Relaxed structures: amorphous In50Zn35Al15 oxide

A learned potential made each cell by melting and quenching, and DFT then relaxed it at 0 K.

A cell of the glass, with its volume free (Al6In22O57Zn15), relaxed in r2SCAN+rVV10:
100
Lattice="10.8188 0 0 0 10.8188 0 0 0 10.8188" pbc="T T T"
O 9.078 5.715 0.032
O 1.129 6.35 0.354
O 5.763 6.537 0.367
O 8.283 8.868 0.423
In 5.665 2.211 0.726
O 1.006 8.998 0.718
In 2.395 10.472 0.673
Zn 8.293 0.593 0.957
O 3.701 8.759 0.955
O 0.98 1.22 1.168
Al 10.449 5.934 1.163
Zn 10.026 9.011 1.158
O 8.114 2.625 1.348
In 7.626 7.124 1.304
Zn 3.165 4.294 1.542
O 3.877 0.738 1.643
Zn 2.164 7.541 1.724
O 6.513 0.525 1.831
O 10.334 4.424 2.034
O 5.035 3.557 2.137
In 5.188 9.708 2.112
O 9.794 7.25 2.167
Zn 5.328 5.625 2.309
O 3.429 6.084 2.254
O 9.558 10.631 2.314
Al 0.098 0.901 2.683
O 7.234 5.619 2.716
O 6.791 8.451 2.802
O 2.184 3.387 2.922
In 8.415 3.844 3.062
In 2.94 1.543 3.334
Al 0.572 3.882 3.346
O 1.608 7.814 3.593
Zn 6.392 1.141 3.665
O 10.496 2.352 3.664
O 1.333 0.201 3.82
In 8.447 9.519 3.771
O 4.169 9.687 3.928
Zn 10.641 6.961 4.034
Zn 5.397 3.505 4.179
O 0.818 5.311 4.303
In 2.789 6.042 4.326
O 4.65 1.675 4.498
O 7.232 2.722 4.482
O 4.785 5.224 4.488
Zn 7.645 6.568 4.609
O 6.755 10.343 4.663
O 8.811 5.042 4.792
O 9.245 7.975 4.932
In 2.393 9.262 4.916
Zn 5.458 8.724 4.977
O 9.441 0.053 5.239
O 2.27 2.163 5.59
In 0.237 1.429 5.675
O 6.376 7.321 5.787
O 3.535 7.57 5.774
Al 4.022 1.309 6.139
In 7.534 0.498 6.298
In 8.34 3.888 6.401
O 2.78 5.203 6.429
O 1.07 8.64 6.448
O 10.415 3.217 6.527
In 4.925 5.968 6.483
Al 2.617 3.495 6.738
In 9.914 9.202 6.696
O 3.163 10.64 6.712
O 5.557 0.744 7.029
O 4.181 2.826 7.094
Zn 2.077 7.042 7.208
O 6.399 4.602 7.308
O 8.054 9.683 7.394
O 0.064 0.312 7.531
O 7.971 2.12 7.51
Zn 1.653 10.013 7.945
Al 0.014 3.969 8.083
In 5.97 2.635 8.204
O 1.705 3.324 8.216
O 9.096 4.588 8.321
O 0.7 5.716 8.365
Zn 9.517 1.15 8.618
In 4.371 10.729 8.605
O 4.25 5.994 8.756
O 2.565 8.284 8.837
O 10.228 8.435 8.799
In 9.47 6.54 8.861
O 7.501 7.173 8.862
Zn 2.439 5.11 9.283
In 6.311 5.578 9.311
In 7.629 9.293 9.337
O 2.405 0.339 9.505
O 10.436 2.786 9.548
O 5.503 9.287 9.474
O 5.076 1.515 9.727
O 8.289 0.499 9.896
Zn 0.967 7.897 9.881
O 6.671 3.661 10.029
In 4.293 7.713 10.04
In 1.599 2.229 10.111
In 8.739 3.621 10.444
O 2.849 3.772 10.605

A cell of the glass, with its volume free (Al7In21O57Zn15), relaxed in r2SCAN+rVV10:
100
Lattice="10.7907 0 0 0 10.7907 0 0 0 10.7907" pbc="T T T"
O 9.008 4.192 0.081
In 0.727 7.941 0.195
In 9.259 0.228 0.254
Al 3.495 2.637 0.3
In 7.052 3.383 0.309
In 3.116 5.699 0.33
Zn 8.813 6.011 0.544
O 7.587 7.593 0.532
O 4.987 10.003 0.602
O 5.196 2.599 0.656
Zn 0.373 4.095 0.68
In 3.01 10.514 0.669
O 2.318 3.718 1.226
Zn 5.815 7.067 1.251
O 10.15 9.12 1.288
O 7.704 10.058 1.374
O 4.715 5.595 1.649
O 1.671 6.688 1.601
Al 6.072 9.929 1.942
O 10.08 1.095 2.017
O 3.294 1.359 1.981
Al 8.529 8.492 1.982
O 7.276 2.849 2.308
O 9.126 6.777 2.392
O 2.218 9.521 2.355
O 10.532 4.143 2.483
Zn 5.488 2.105 2.555
O 6.027 8.339 2.724
In 9.135 2.631 3.034
In 0.142 10.289 2.991
In 2.23 2.778 3.116
O 5.586 0.204 3.248
Zn 4.437 5.065 3.423
Al 9.775 5.48 3.36
In 2.044 7.6 3.415
O 8.795 9.282 3.666
O 4.328 3.177 3.826
In 3.47 10.682 3.824
O 1.516 0.841 4.007
O 8.492 4.617 4.248
O 2.848 5.888 4.497
O 0.116 6.172 4.511
Zn 5.248 7.999 4.487
O 0.62 8.854 4.484
O 5.577 6.048 4.693
In 7.428 10.541 4.72
O 1.377 3.488 4.836
O 3.332 8.703 4.785
O 9.685 1.826 4.896
Al 7.211 5.493 5.125
O 6.935 1.693 5.194
Al 1.384 5.175 5.235
In 9.66 7.988 5.318
O 3.802 0.887 5.643
In 5.095 2.595 5.75
O 7.953 6.943 5.722
O 5.942 9.363 5.699
In 0.794 1.646 5.767
In 8.414 2.88 6.16
Zn 4.094 5.824 6.188
In 1.686 8.955 6.336
O 6.841 4.282 6.386
O 8.596 9.633 6.369
O 4.082 4 6.961
O 1.549 5.33 6.957
Zn 7.06 8.344 6.972
O 0.4 10.593 7.018
O 0.125 7.756 7.075
In 4.776 10.532 7.084
O 8.858 1.4 7.642
O 1.376 2.155 7.634
O 9.393 4.291 7.631
O 4.406 7.078 7.557
Al 9.492 10.513 7.588
O 5.553 1.694 7.779
O 2.991 9.692 7.792
Zn 7.767 5.244 7.992
In 2.31 3.848 8.202
In 0.169 6.046 8.359
O 7.307 7.084 8.419
O 6.29 9.864 8.428
Zn 5.16 3.392 8.613
Zn 7.1 0.882 8.686
In 1.533 0.415 8.844
Zn 3.175 7.972 8.845
Zn 5.526 6.293 8.931
In 9.754 2.848 9.183
O 9.155 9.863 9.196
O 6.458 4.597 9.379
O 0.635 4.235 9.562
O 1.943 6.688 9.602
Zn 8.44 8.152 9.557
O 3.632 4.009 9.801
Zn 5.645 8.999 9.939
O 0.002 1.252 10.012
O 3.018 1.302 10.033
O 9.956 6.937 9.974
O 7.978 1.746 10.147
O 1.815 9.472 10.123
O 4.633 7.374 10.327

A cell of the glass, with its volume free (Al6In22O57Zn15), relaxed in r2SCAN+rVV10:
100
Lattice="10.788 0 0 0 10.788 0 0 0 10.788" pbc="T T T"
In 10.22 0.467 0.032
O 5.391 4.412 0.146
O 1.951 3.74 0.312
Al 8.767 3.313 0.468
In 6.245 10.181 0.533
Al 5.917 2.797 0.63
O 9.46 4.917 0.626
Al 5.665 6.255 0.596
O 0.885 6.544 0.593
O 10.134 2.33 0.905
O 0.055 9.553 0.994
O 8.247 10.534 0.982
O 9.003 7.36 1.275
O 5.669 8.139 1.42
O 1.848 0.986 1.486
O 4.528 2.326 1.603
O 7.406 3.155 1.585
O 2.823 8.79 1.647
Zn 2.442 6.839 1.736
O 6.523 5.696 2.043
In 1.087 2.837 2.123
In 9.014 9.16 2.24
In 10.257 6.135 2.386
In 1.432 10.031 2.534
Zn 4.246 4.052 2.559
O 3.658 5.837 2.812
Zn 4.368 8.913 2.791
O 5.533 10.565 2.844
Al 7.174 4.334 2.909
O 0.442 4.538 3.101
Zn 6.376 7.236 3.101
Zn 4.821 1.616 3.382
O 2.704 3.247 3.528
O 1.088 7.09 3.452
O 8.601 4.995 3.674
O 10.416 9.509 3.706
O 5.866 3.653 3.896
O 7.776 8.38 3.858
O 0.143 2.195 4.205
In 2.225 5.27 4.248
O 3.481 8.466 4.51
In 6.775 10.112 4.508
O 1.764 10.644 4.565
O 8.143 0.774 4.809
Zn 2.096 1.931 4.844
Zn 1.454 8.369 4.835
In 10.224 0.398 4.88
In 10.023 4.064 4.929
O 6.019 6.562 4.952
O 4.079 1.363 5.112
Zn 7.905 6.952 5.417
Zn 3.587 10.278 5.405
In 5.52 4.657 5.822
O 0.887 5.022 5.812
Zn 4.749 7.754 5.787
O 5.493 9.6 5.984
Zn 7.374 1.898 6.183
O 3.451 4.836 6.151
O 9.292 5.882 6.23
O 9.072 2.926 6.547
O 1.904 2.563 6.817
O 1.291 8.079 6.758
O 10.543 0.075 6.895
O 5.867 2.886 6.858
O 8.182 8.236 7.03
Al 1.848 4.359 7.1
In 3.975 2.041 7.158
O 6.785 5.448 7.403
In 10.173 7.375 7.411
O 3.326 10.726 7.414
O 6.905 0.529 7.605
O 4.624 7.791 7.767
In 10.75 1.938 7.909
In 8.663 4.57 7.88
In 1.378 9.932 8.033
Zn 2.791 7.182 8.067
In 5.191 10.011 8.135
In 8.527 10.011 8.163
O 0.129 3.959 8.29
In 6.624 7.27 8.337
O 2.255 5.377 8.558
O 10.265 8.96 8.894
Zn 7.308 1.844 8.983
O 9.184 0.998 9.103
O 3.803 2.591 9.179
O 9.586 6.23 9.154
O 6.784 9.199 9.312
O 1.167 0.791 9.424
O 2.125 8.478 9.368
O 8.128 3.478 9.613
In 3.579 4.545 10.005
In 0.519 4.924 10.092
O 7 6.504 10.229
O 4.325 10.303 10.233
O 6.272 1.38 10.506
Zn 0.492 8.206 10.456
In 3.014 1.251 10.565
Zn 3.611 8.519 10.623
Al 8.653 6.341 10.685
O 4.039 6.589 10.684

A cell of the glass, with its volume free (Al7In21O57Zn15), relaxed in r2SCAN+rVV10:
100
Lattice="10.855 0 0 0 10.855 0 0 0 10.855" pbc="T T T"
Al 7.673 5.545 0.104
In 3.032 6.344 0.225
O 7.05 3.95 0.581
O 3.488 8.324 0.56
In 1.931 9.788 0.588
Zn 8.895 10.725 0.626
O 1.527 1.035 0.674
In 10.523 7.307 0.913
Zn 5.702 1.369 0.996
O 4.318 2.9 0.985
O 1.259 5.789 1.023
In 10.742 2.453 1.093
O 4.412 10.822 1.122
Zn 7.39 8.358 1.336
O 4.607 5.911 1.532
O 7.548 6.452 1.572
O 9.204 8.987 1.61
Zn 2.815 2.031 1.963
O 9.781 0.839 2.112
In 5.503 4.172 2.188
O 0.96 8.912 2.175
O 1.325 3.355 2.436
O 9.395 3.5 2.382
Al 1.001 5.242 2.781
O 10.431 6.388 2.782
In 4.62 7.496 2.789
O 6.196 8.852 2.754
O 6.119 1.703 2.944
In 8.652 5.524 3.104
Zn 7.868 2.465 3.166
In 4.913 10.574 3.212
In 10.259 9.975 3.333
O 2.21 6.456 3.504
Al 1.863 8.211 3.532
O 3.447 1.208 3.638
O 7.061 4.319 3.631
O 3.413 9.026 3.558
In 10.644 2.573 3.974
O 4.509 4.31 4.114
O 0.307 4.524 4.441
Zn 7.367 8.729 4.399
Zn 4.965 2.448 4.64
O 7.838 6.81 4.615
O 0.445 0.715 4.692
O 0.767 8.758 4.765
O 8.855 9.925 4.848
O 8.812 2.21 4.884
Zn 3.25 5.579 4.94
O 4.775 7.031 4.899
O 5.994 10.175 5.027
In 6.114 5.387 5.249
In 2.379 0.847 5.447
Zn 7.524 0.493 5.527
O 6.356 2.126 6.143
O 3.627 2.344 6.121
Al 0.432 4.957 6.109
In 4.92 8.771 6.237
O 10.571 6.545 6.336
Al 0.693 7.963 6.291
O 2.12 5.106 6.449
Zn 10.278 0.115 6.513
In 8.546 6.868 6.612
O 3.65 10.426 6.556
In 8.348 2.914 6.826
O 7.592 4.95 6.76
O 6.834 8.072 6.785
O 2.321 7.771 6.944
O 4.778 5.156 6.988
O 8.599 0.793 7.225
O 10.374 3.92 7.176
Zn 3.223 3.835 7.312
O 1.181 0.682 7.407
O 0.039 9.154 7.438
In 4.925 1.461 7.597
Zn 3.591 6.524 7.879
In 2.234 9.622 7.87
Zn 6.193 4.735 8.236
O 4.572 8.215 8.416
O 8.9 7.674 8.558
O 5.817 10.797 8.642
O 3.249 2.466 8.727
In 6.75 7.901 8.843
Zn 7.717 0.157 8.888
O 8.408 3.266 8.976
Al 10.085 8.89 9.021
O 5.783 2.985 9.083
In 10.094 4.452 9.151
In 1.58 1.473 9.338
O 3.342 5.275 9.389
O 6.677 5.984 9.6
O 2.771 10.472 9.613
O 9.368 10.353 9.65
O 0.333 2.977 10.033
Al 7.205 2.792 10.121
Zn 4.11 3.592 10.054
O 0.513 8.467 10.192
In 4.75 9.697 10.192
O 6.702 9.028 10.545
O 9.429 5.699 10.623
O 7.38 1.199 10.838

A cell of the glass, with its volume free (Al6In22O57Zn15), relaxed in r2SCAN+rVV10:
100
Lattice="10.7346 0 0 0 10.7346 0 0 0 10.7346" pbc="T T T"
O 1.404 0.203 0.245
O 2.653 8.361 0.167
Zn 5.917 5.191 0.329
Zn 3.092 6.499 0.621
Zn 8.84 0.896 0.838
In 0.535 9.042 0.826
In 4.255 9.636 0.82
In 5.607 2.032 0.867
O 10.142 7.165 0.924
In 7.911 8.082 0.891
Al 2.299 1.579 0.98
O 7.593 5.876 1.104
O 9.204 9.723 1.244
Al 0.525 4.098 1.432
O 4.583 5.808 1.709
O 3.771 2.67 1.806
O 1.783 5.334 1.834
O 1.02 2.483 1.886
O 3.033 0.249 2.046
O 6.879 3.023 2.118
O 10.057 4.618 2.618
O 5.722 0.522 2.679
In 8.01 4.576 2.748
O 6.982 8.529 2.735
In 0.173 6.581 2.822
O 1.017 8.539 2.831
O 4.4 8.825 2.813
O 9.169 1.032 2.877
In 3.381 4.45 2.909
In 5.46 6.998 3.314
Zn 8.729 9.593 3.268
Zn 2.589 9.49 3.405
In 3.775 1.422 3.646
In 0.27 1.678 3.65
In 7.232 1.616 3.736
Al 5.846 9.703 3.77
O 9.451 7.802 4.025
O 6.922 5.707 4.126
O 2.57 3.124 4.326
O 1.791 0.474 4.422
O 4.242 5.573 4.487
O 8.04 3.297 4.574
O 7.415 10.395 4.656
O 5.381 2.505 4.938
O 0.994 6.188 4.872
Zn 8.225 6.742 5.082
O 5.74 8.31 5.051
O 4.702 10.691 5.144
In 0.382 8.284 5.219
O 2.472 8.651 5.229
Zn 5.874 4.412 5.276
O 10.688 2.662 5.444
Zn 2.838 6.561 5.354
Al 9.162 3.459 5.863
Al 4.902 1.372 6.2
O 9.121 5.185 6.179
O 10.432 9.989 6.166
In 1.906 3.143 6.301
Zn 7.22 9.317 6.314
In 4.258 8.861 6.457
In 1.711 10.691 6.494
Zn 0.176 5.711 6.679
O 3.217 1.481 6.801
O 8.103 7.596 6.815
Zn 9.508 0.741 7.085
O 3.506 6.976 7.137
O 6.218 4.715 7.207
O 8.657 2.517 7.309
O 0.424 7.473 7.382
O 0.639 4.149 7.717
Zn 7.85 5.824 7.676
O 5.719 1.532 7.76
O 3.297 3.83 7.773
O 5.826 9.211 7.798
O 0.629 1.169 7.922
O 2.86 9.665 7.889
O 8.244 10.282 7.944
In 4.413 5.463 8.223
In 9.483 8.567 8.16
In 6.913 3.12 8.609
In 2.08 7.935 8.741
In 3.813 2.069 8.882
In 9.986 3.145 8.968
O 8.376 4.57 9.138
Zn 6.389 7.865 9.074
In 6.492 10.691 9.178
Zn 1.805 4.312 9.39
O 0.255 9.355 9.374
Al 0.494 0.416 9.524
O 2.58 6.024 9.545
O 8.311 7.467 9.55
O 5.419 6.417 9.677
O 5.324 3.548 9.973
O 9.927 1.445 10.09
O 2.271 2.553 10.167
O 4.568 0.637 10.287
O 7.283 1.518 10.337
O 0.01 4.401 10.527
Zn 9.212 5.795 10.523
O 6.198 9.142 10.68

A cell of the glass, with its volume free (Al7In21O57Zn15), relaxed in r2SCAN+rVV10:
100
Lattice="10.7722 0 0 0 10.7722 0 0 0 10.7722" pbc="T T T"
O 6.899 10.599 0.032
Al 2.147 4.329 0.236
O 8.623 3.317 0.266
In 2.195 7.588 0.3
In 5.032 9.857 0.631
Zn 1.984 0.732 0.65
O 0.429 4.373 0.679
O 4.286 7.706 0.677
In 6.966 1.977 0.809
Zn 10.379 2.614 0.774
In 9.21 5.293 0.985
In 5.277 5.727 1.118
O 3.431 4.59 1.449
O 10.65 8.551 1.496
O 2.912 9.783 1.469
O 0.216 1.102 1.661
O 5.34 0.994 1.842
O 6.081 3.818 1.899
O 7.228 6.135 1.919
Zn 4.387 2.804 2.041
O 2.741 1.85 2.248
In 9.657 10.233 2.151
O 8.196 0.945 2.27
O 2.165 7.038 2.279
Al 3.718 8.123 2.504
O 5.253 9.173 2.676
O 9.174 4.715 2.912
O 4.594 6.61 3.126
Al 7.316 4.664 3.153
Zn 0.909 8.251 3.22
In 3.458 0.121 3.278
O 7.934 8.999 3.273
Zn 1.163 2.281 3.356
In 2.908 5.293 3.428
In 6.567 10.711 3.422
O 1.108 4.299 3.621
In 6.48 7.507 3.672
Zn 8.854 1.901 3.872
O 2.852 8.892 3.934
O 7.412 3.135 4.002
Al 10.452 5.221 4.012
O 10.548 9.711 4.04
O 10.595 6.981 4.358
O 4.968 0.979 4.611
O 7.087 5.732 4.6
O 2.152 0.927 4.718
O 10.517 1.882 4.691
Zn 9.151 8.498 4.721
O 3.837 3.976 4.849
O 7.698 0.582 5.036
O 5.464 8.464 5.348
In 6.545 2.325 5.591
O 9.868 4.745 5.574
O 2.46 6.285 5.594
In 0.587 10.72 5.664
In 3.498 2.041 5.806
In 3.463 8.164 5.794
Zn 0.744 7.171 6.173
Al 3.172 4.799 6.296
In 8.288 5.77 6.338
O 8.095 7.872 6.256
In 10.516 3.063 6.463
O 1.667 9.031 6.584
Zn 8.35 0.532 6.835
O 8.355 2.533 6.841
O 2.036 3.505 6.805
O 5.217 2.649 7.088
O 9.807 10.031 7.065
In 6.218 8.663 7.217
O 0.363 1.263 7.375
O 4.288 5.262 7.513
O 10.298 6.66 7.537
O 3.216 0.891 7.586
Zn 9.316 8.282 7.844
O 4.131 8.26 7.892
O 6.738 10.628 7.899
O 7.566 4.983 8.12
Zn 5.656 4.238 8.439
In 2.557 9.762 8.507
In 5.149 1.139 8.613
In 1.772 2.268 8.568
O 10.558 3.664 8.588
Al 10.356 0.155 8.68
In 8.439 3.092 8.887
Zn 3.977 6.525 8.911
O 7.322 8.339 8.943
Zn 0.209 5.538 8.987
O 8.842 1.01 9.144
Al 7.797 10.162 9.398
Zn 7.417 6.481 9.464
O 1.313 8.326 9.451
O 9.489 9.526 9.52
O 1.125 0.356 9.608
O 6.289 2.621 9.611
O 4.068 10.588 9.775
O 2.217 5.732 9.867
O 5.616 5.775 9.851
O 9.37 6.436 10.112
O 2.548 2.757 10.349
Zn 10.312 8.138 10.458
